Relaxed structures from a DFT study of the reaction PH3(g) → PH2* + H* (dissociative adsorption) at two neighbouring rebonded atoms at a step's foot (bare Si and bare Si) on otherwise H-covered Si(001)-2×1 with rebonded SB steps

They can include metastable forms and reference structures, such as a clean host or a free molecule. Learned potentials proposed many of the starting structures, and made any amorphous part.

A slab (H93PSi204), relaxed in r2SCAN+rVV10 with the first 128 atoms held:
298
Lattice="15.3748 0 0 0 30.7495 0 0 0 25" pbc="T T F"
H 1.922 0.789 6
H 5.766 0.789 6
H 9.609 0.789 6
H 13.453 0.789 6
H 1.922 3.055 6
H 5.766 3.055 6
H 9.609 3.055 6
H 13.453 3.055 6
H 1.922 4.633 6
H 5.766 4.633 6
H 9.609 4.633 6
H 13.453 4.633 6
H 1.922 6.899 6
H 5.766 6.899 6
H 9.609 6.899 6
H 13.453 6.899 6
H 1.922 8.476 6
H 5.766 8.476 6
H 9.609 8.476 6
H 13.453 8.476 6
H 1.922 10.742 6
H 5.766 10.742 6
H 9.609 10.742 6
H 13.453 10.742 6
H 1.922 12.32 6
H 5.766 12.32 6
H 9.609 12.32 6
H 13.453 12.32 6
H 1.922 14.586 6
H 5.766 14.586 6
H 9.609 14.586 6
H 13.453 14.586 6
H 1.922 16.164 6
H 5.766 16.164 6
H 9.609 16.164 6
H 13.453 16.164 6
H 1.922 18.43 6
H 5.766 18.43 6
H 9.609 18.43 6
H 13.453 18.43 6
H 1.922 20.007 6
H 5.766 20.007 6
H 9.609 20.007 6
H 13.453 20.007 6
H 1.922 22.273 6
H 5.766 22.273 6
H 9.609 22.273 6
H 13.453 22.273 6
H 1.922 23.851 6
H 5.766 23.851 6
H 9.609 23.851 6
H 13.453 23.851 6
H 1.922 26.117 6
H 5.766 26.117 6
H 9.609 26.117 6
H 13.453 26.117 6
H 1.922 27.695 6
H 5.766 27.695 6
H 9.609 27.695 6
H 13.453 27.695 6
H 1.922 29.961 6
H 5.766 29.961 6
H 9.609 29.961 6
H 13.453 29.961 6
Si 1.922 1.922 6.968
Si 5.766 1.922 6.968
Si 9.609 1.922 6.968
Si 13.453 1.922 6.968
Si 1.922 5.766 6.968
Si 5.766 5.766 6.968
Si 9.609 5.766 6.968
Si 13.453 5.766 6.968
Si 1.922 9.609 6.968
Si 5.766 9.609 6.968
Si 9.609 9.609 6.968
Si 13.453 9.609 6.968
Si 1.922 13.453 6.968
Si 5.766 13.453 6.968
Si 9.609 13.453 6.968
Si 13.453 13.453 6.968
Si 1.922 17.297 6.968
Si 5.766 17.297 6.968
Si 9.609 17.297 6.968
Si 13.453 17.297 6.968
Si 1.922 21.14 6.968
Si 5.766 21.14 6.968
Si 9.609 21.14 6.968
Si 13.453 21.14 6.968
Si 1.922 24.984 6.968
Si 5.766 24.984 6.968
Si 9.609 24.984 6.968
Si 13.453 24.984 6.968
Si 1.922 28.828 6.968
Si 5.766 28.828 6.968
Si 9.609 28.828 6.968
Si 13.453 28.828 6.968
Si 0 1.922 8.327
Si 3.844 1.922 8.327
Si 7.687 1.922 8.327
Si 11.531 1.922 8.327
Si 0 5.766 8.327
Si 3.844 5.766 8.327
Si 7.687 5.766 8.327
Si 11.531 5.766 8.327
Si 0 9.609 8.327
Si 3.844 9.609 8.327
Si 7.687 9.609 8.327
Si 11.531 9.609 8.327
Si 0 13.453 8.327
Si 3.844 13.453 8.327
Si 7.687 13.453 8.327
Si 11.531 13.453 8.327
Si 0 17.297 8.327
Si 3.844 17.297 8.327
Si 7.687 17.297 8.327
Si 11.531 17.297 8.327
Si 0 21.14 8.327
Si 3.844 21.14 8.327
Si 7.687 21.14 8.327
Si 11.531 21.14 8.327
Si 0 24.984 8.327
Si 3.844 24.984 8.327
Si 7.687 24.984 8.327
Si 11.531 24.984 8.327
Si 0 28.828 8.327
Si 3.844 28.828 8.327
Si 7.687 28.828 8.327
Si 11.531 28.828 8.327
Si 0.002 3.844 9.63
Si 3.845 3.844 9.629
Si 7.686 3.844 9.629
Si 11.529 3.844 9.63
Si 3.878 11.526 9.621
Si 7.653 11.529 9.612
Si 11.541 11.527 9.615
Si 15.366 11.525 9.616
Si 3.863 26.91 9.615
Si 7.668 26.911 9.615
Si 11.55 26.911 9.616
Si 15.355 26.91 9.616
Si 3.874 15.379 9.67
Si 7.658 15.38 9.669
Si 11.552 15.379 9.668
Si 15.354 15.38 9.669
Si 3.877 19.218 9.71
Si 7.654 19.218 9.71
Si 11.563 19.218 9.711
Si 15.342 19.218 9.711
Si 3.869 23.056 9.668
Si 7.662 23.056 9.668
Si 11.556 23.056 9.669
Si 15.35 23.056 9.669
Si 0.007 7.717 9.79
Si 3.857 7.721 9.8
Si 7.677 7.716 9.794
Si 11.522 7.719 9.792
Si 3.846 30.719 9.794
Si 7.685 30.719 9.794
Si 11.533 30.719 9.795
Si 15.373 30.719 9.795
Si 1.924 3.843 10.944
Si 5.766 3.848 10.946
Si 9.608 3.846 10.944
Si 13.453 3.839 10.942
Si 1.932 11.494 10.87
Si 9.595 11.5 10.859
Si 13.453 11.585 10.946
Si 1.922 26.939 10.869
Si 9.609 26.94 10.869
Si 5.772 11.559 10.982
Si 1.926 15.377 10.953
Si 9.605 15.379 10.952
Si 1.923 19.216 11.006
Si 9.608 19.217 11.006
Si 1.922 23.055 10.953
Si 9.609 23.055 10.953
Si 5.765 26.857 10.958
Si 13.453 26.856 10.958
Si 5.768 15.411 11.081
Si 13.453 15.432 11.067
Si 5.765 23.008 11.073
Si 13.453 23.008 11.073
Si 1.928 7.759 11.233
Si 9.6 7.773 11.231
Si 13.453 7.758 11.224
Si 5.765 19.215 11.173
Si 13.452 19.217 11.174
Si 1.922 30.679 11.234
Si 5.766 30.66 11.245
Si 9.609 30.68 11.235
Si 13.452 30.658 11.246
Si 5.771 7.807 11.266
Si 1.937 13.389 12.163
Si 9.569 13.391 12.158
Si 1.922 25.042 12.161
Si 9.609 25.043 12.161
Si 13.469 13.472 12.332
Si 1.925 17.266 12.304
Si 9.603 17.267 12.302
Si 1.922 21.166 12.304
Si 9.608 21.167 12.303
Si 5.765 24.966 12.337
Si 13.453 24.966 12.338
Si 1.924 2.009 12.429
Si 5.766 2.005 12.425
Si 9.607 2.012 12.428
Si 13.453 2.003 12.428
Si 1.926 5.679 12.427
Si 5.766 5.695 12.42
Si 9.601 5.687 12.421
Si 13.456 5.679 12.425
Si 5.79 13.455 12.352
Si 1.945 9.847 12.528
Si 9.44 9.861 12.514
Si 13.492 9.857 12.533
Si 1.922 28.587 12.525
Si 9.609 28.588 12.526
Si 5.863 9.894 12.612
Si 5.767 17.267 12.551
Si 13.454 17.27 12.558
Si 5.765 21.162 12.554
Si 13.453 21.163 12.556
Si 5.765 28.557 12.559
Si 13.453 28.556 12.56
Si 11.464 10.683 13.489
Si 11.46 13.189 13.53
Si 0 2.637 13.642
Si 3.847 2.641 13.642
Si 7.685 2.641 13.642
Si 11.531 2.64 13.641
Si 0.003 5.048 13.639
Si 3.851 5.052 13.64
Si 7.682 5.052 13.639
Si 11.527 5.052 13.629
Si 0.073 13.138 13.566
Si 3.796 13.119 13.569
Si 7.753 13.051 13.605
Si 0.062 25.302 13.567
Si 3.781 25.302 13.567
Si 7.749 25.303 13.567
Si 11.468 25.302 13.567
Si 0.041 10.642 13.735
Si 3.859 10.614 13.735
Si 0.024 27.801 13.736
Si 3.82 27.801 13.736
Si 7.711 27.801 13.736
Si 11.507 27.801 13.737
Si 0.118 17.18 13.803
Si 3.732 17.176 13.803
Si 7.799 17.173 13.805
Si 11.412 17.185 13.8
Si 0.116 21.255 13.803
Si 3.729 21.254 13.803
Si 7.802 21.254 13.803
Si 11.414 21.256 13.803
Si 7.714 10.504 14.091
Si 8.369 15.04 14.878
Si 0.721 15.069 14.902
Si 3.143 15.058 14.896
Si 10.788 15.083 14.904
Si 0.712 23.368 14.9
Si 3.133 23.368 14.9
Si 8.398 23.368 14.899
Si 10.818 23.369 14.9
H -0.001 2.114 15.041
H 3.845 2.114 15.039
H 7.687 2.114 15.04
H 11.53 2.123 15.043
H 3.845 5.576 15.038
H 7.689 5.579 15.038
H 11.532 5.586 15.029
H 15.371 5.576 15.037
Si 0.717 19.217 14.98
Si 3.131 19.215 14.979
Si 8.397 19.214 14.978
Si 10.811 19.219 14.981
H 0.023 10.14 15.144
H 0.04 28.292 15.146
H 3.804 28.292 15.146
H 7.727 28.293 15.146
H 11.491 28.293 15.146
H 3.798 10.14 15.151
P 11.246 9.88 15.615
H 11.234 8.477 15.725
H 10.014 10.238 16.198
H 0.232 15.062 16.314
H 3.618 15.068 16.313
H 7.914 15.074 16.303
H 11.296 15.052 16.309
H 0.228 23.368 16.314
H 3.616 23.368 16.313
H 7.914 23.369 16.313
H 11.302 23.369 16.314
H 0.223 19.217 16.39
H 3.623 19.217 16.389
H 7.907 19.219 16.389
H 11.307 19.217 16.39
H 12.198 10.243 16.588

A slab (H93PSi204), relaxed in r2SCAN+rVV10 with the first 128 atoms held:
298
Lattice="15.3748 0 0 0 30.7495 0 0 0 25" pbc="T T F"
H 1.922 0.789 6
H 5.766 0.789 6
H 9.609 0.789 6
H 13.453 0.789 6
H 1.922 3.055 6
H 5.766 3.055 6
H 9.609 3.055 6
H 13.453 3.055 6
H 1.922 4.633 6
H 5.766 4.633 6
H 9.609 4.633 6
H 13.453 4.633 6
H 1.922 6.899 6
H 5.766 6.899 6
H 9.609 6.899 6
H 13.453 6.899 6
H 1.922 8.476 6
H 5.766 8.476 6
H 9.609 8.476 6
H 13.453 8.476 6
H 1.922 10.742 6
H 5.766 10.742 6
H 9.609 10.742 6
H 13.453 10.742 6
H 1.922 12.32 6
H 5.766 12.32 6
H 9.609 12.32 6
H 13.453 12.32 6
H 1.922 14.586 6
H 5.766 14.586 6
H 9.609 14.586 6
H 13.453 14.586 6
H 1.922 16.164 6
H 5.766 16.164 6
H 9.609 16.164 6
H 13.453 16.164 6
H 1.922 18.43 6
H 5.766 18.43 6
H 9.609 18.43 6
H 13.453 18.43 6
H 1.922 20.007 6
H 5.766 20.007 6
H 9.609 20.007 6
H 13.453 20.007 6
H 1.922 22.273 6
H 5.766 22.273 6
H 9.609 22.273 6
H 13.453 22.273 6
H 1.922 23.851 6
H 5.766 23.851 6
H 9.609 23.851 6
H 13.453 23.851 6
H 1.922 26.117 6
H 5.766 26.117 6
H 9.609 26.117 6
H 13.453 26.117 6
H 1.922 27.695 6
H 5.766 27.695 6
H 9.609 27.695 6
H 13.453 27.695 6
H 1.922 29.961 6
H 5.766 29.961 6
H 9.609 29.961 6
H 13.453 29.961 6
Si 1.922 1.922 6.968
Si 5.766 1.922 6.968
Si 9.609 1.922 6.968
Si 13.453 1.922 6.968
Si 1.922 5.766 6.968
Si 5.766 5.766 6.968
Si 9.609 5.766 6.968
Si 13.453 5.766 6.968
Si 1.922 9.609 6.968
Si 5.766 9.609 6.968
Si 9.609 9.609 6.968
Si 13.453 9.609 6.968
Si 1.922 13.453 6.968
Si 5.766 13.453 6.968
Si 9.609 13.453 6.968
Si 13.453 13.453 6.968
Si 1.922 17.297 6.968
Si 5.766 17.297 6.968
Si 9.609 17.297 6.968
Si 13.453 17.297 6.968
Si 1.922 21.14 6.968
Si 5.766 21.14 6.968
Si 9.609 21.14 6.968
Si 13.453 21.14 6.968
Si 1.922 24.984 6.968
Si 5.766 24.984 6.968
Si 9.609 24.984 6.968
Si 13.453 24.984 6.968
Si 1.922 28.828 6.968
Si 5.766 28.828 6.968
Si 9.609 28.828 6.968
Si 13.453 28.828 6.968
Si 0 1.922 8.327
Si 3.844 1.922 8.327
Si 7.687 1.922 8.327
Si 11.531 1.922 8.327
Si 0 5.766 8.327
Si 3.844 5.766 8.327
Si 7.687 5.766 8.327
Si 11.531 5.766 8.327
Si 0 9.609 8.327
Si 3.844 9.609 8.327
Si 7.687 9.609 8.327
Si 11.531 9.609 8.327
Si 0 13.453 8.327
Si 3.844 13.453 8.327
Si 7.687 13.453 8.327
Si 11.531 13.453 8.327
Si 0 17.297 8.327
Si 3.844 17.297 8.327
Si 7.687 17.297 8.327
Si 11.531 17.297 8.327
Si 0 21.14 8.327
Si 3.844 21.14 8.327
Si 7.687 21.14 8.327
Si 11.531 21.14 8.327
Si 0 24.984 8.327
Si 3.844 24.984 8.327
Si 7.687 24.984 8.327
Si 11.531 24.984 8.327
Si 0 28.828 8.327
Si 3.844 28.828 8.327
Si 7.687 28.828 8.327
Si 11.531 28.828 8.327
Si 0.002 3.844 9.63
Si 3.845 3.844 9.629
Si 7.686 3.844 9.629
Si 11.529 3.844 9.63
Si 3.877 11.526 9.622
Si 7.652 11.529 9.611
Si 11.542 11.528 9.613
Si 15.364 11.525 9.617
Si 3.863 26.91 9.615
Si 7.668 26.911 9.615
Si 11.55 26.911 9.616
Si 15.355 26.91 9.616
Si 3.873 15.379 9.67
Si 7.659 15.38 9.669
Si 11.553 15.379 9.668
Si 15.354 15.38 9.67
Si 3.877 19.218 9.71
Si 7.654 19.218 9.71
Si 11.563 19.218 9.711
Si 15.342 19.218 9.711
Si 3.869 23.056 9.668
Si 7.662 23.056 9.668
Si 11.556 23.056 9.669
Si 15.35 23.056 9.669
Si 0.007 7.717 9.791
Si 3.858 7.721 9.801
Si 7.675 7.716 9.793
Si 11.523 7.718 9.791
Si 3.846 30.719 9.794
Si 7.685 30.719 9.795
Si 11.533 30.719 9.795
Si 15.373 30.719 9.795
Si 1.924 3.843 10.944
Si 5.766 3.848 10.946
Si 9.608 3.846 10.944
Si 13.453 3.839 10.942
Si 1.931 11.494 10.87
Si 9.595 11.503 10.854
Si 13.45 11.584 10.948
Si 1.922 26.939 10.869
Si 9.609 26.94 10.869
Si 5.772 11.559 10.983
Si 1.926 15.377 10.954
Si 9.606 15.378 10.951
Si 1.923 19.216 11.006
Si 9.608 19.217 11.006
Si 1.922 23.055 10.953
Si 9.609 23.055 10.953
Si 5.765 26.857 10.958
Si 13.453 26.856 10.958
Si 5.767 15.411 11.081
Si 13.452 15.43 11.069
Si 5.765 23.008 11.073
Si 13.453 23.008 11.073
Si 1.928 7.759 11.233
Si 9.6 7.771 11.226
Si 13.453 7.76 11.225
Si 5.765 19.215 11.173
Si 13.452 19.217 11.174
Si 1.922 30.679 11.235
Si 5.766 30.66 11.246
Si 9.609 30.68 11.235
Si 13.452 30.658 11.246
Si 5.772 7.808 11.267
Si 1.936 13.389 12.164
Si 9.57 13.39 12.158
Si 1.922 25.042 12.161
Si 9.609 25.043 12.161
Si 13.466 13.47 12.336
Si 1.924 17.266 12.304
Si 9.603 17.266 12.302
Si 1.922 21.166 12.304
Si 9.608 21.167 12.303
Si 5.765 24.966 12.337
Si 13.453 24.965 12.338
Si 1.924 2.01 12.429
Si 5.766 2.005 12.425
Si 9.607 2.012 12.429
Si 13.453 2.003 12.428
Si 1.926 5.679 12.427
Si 5.767 5.696 12.42
Si 9.602 5.688 12.42
Si 13.456 5.68 12.424
Si 5.789 13.455 12.352
Si 1.945 9.847 12.529
Si 9.445 9.863 12.501
Si 13.485 9.858 12.537
Si 1.922 28.587 12.526
Si 9.609 28.588 12.526
Si 5.867 9.895 12.617
Si 5.767 17.266 12.551
Si 13.453 17.27 12.558
Si 5.765 21.162 12.554
Si 13.453 21.163 12.556
Si 5.765 28.557 12.559
Si 13.453 28.556 12.56
Si 11.453 10.673 13.51
Si 11.457 13.183 13.534
Si 0 2.637 13.642
Si 3.847 2.641 13.642
Si 7.685 2.642 13.642
Si 11.531 2.641 13.642
Si 0.003 5.048 13.638
Si 3.851 5.052 13.64
Si 7.683 5.053 13.638
Si 11.527 5.054 13.629
Si 0.072 13.137 13.568
Si 3.796 13.12 13.569
Si 7.753 13.051 13.603
Si 0.062 25.302 13.567
Si 3.781 25.302 13.567
Si 7.749 25.302 13.567
Si 11.468 25.302 13.567
Si 0.04 10.64 13.734
Si 3.86 10.615 13.736
Si 0.024 27.801 13.737
Si 3.82 27.801 13.736
Si 7.711 27.801 13.736
Si 11.507 27.801 13.737
Si 0.118 17.18 13.803
Si 3.731 17.177 13.803
Si 7.799 17.172 13.805
Si 11.412 17.184 13.8
Si 0.116 21.255 13.803
Si 3.729 21.254 13.803
Si 7.802 21.253 13.803
Si 11.414 21.255 13.803
Si 7.73 10.506 14.084
Si 8.368 15.04 14.878
Si 0.722 15.07 14.903
Si 3.143 15.058 14.896
Si 10.787 15.081 14.905
Si 0.712 23.368 14.9
Si 3.133 23.368 14.9
Si 8.398 23.367 14.899
Si 10.818 23.368 14.9
H -0.001 2.115 15.041
H 3.845 2.114 15.04
H 7.688 2.115 15.04
H 11.531 2.125 15.043
H 3.845 5.576 15.038
H 7.691 5.579 15.037
H 11.531 5.589 15.028
H 15.371 5.577 15.036
Si 0.717 19.217 14.98
Si 3.131 19.215 14.979
Si 8.397 19.213 14.977
Si 10.811 19.219 14.981
H 0.022 10.138 15.143
H 0.039 28.292 15.146
H 3.804 28.293 15.146
H 7.727 28.293 15.146
H 11.492 28.292 15.146
H 3.796 10.142 15.152
P 11.258 9.793 15.638
H 10.095 9.02 15.811
H 12.296 8.929 16.038
H 0.233 15.066 16.315
H 3.618 15.069 16.313
H 7.912 15.071 16.302
H 11.294 15.056 16.311
H 0.228 23.368 16.314
H 3.616 23.368 16.313
H 7.914 23.368 16.313
H 11.302 23.368 16.314
H 0.223 19.217 16.39
H 3.623 19.217 16.389
H 7.907 19.218 16.389
H 11.307 19.217 16.39
H 11.185 10.662 16.742
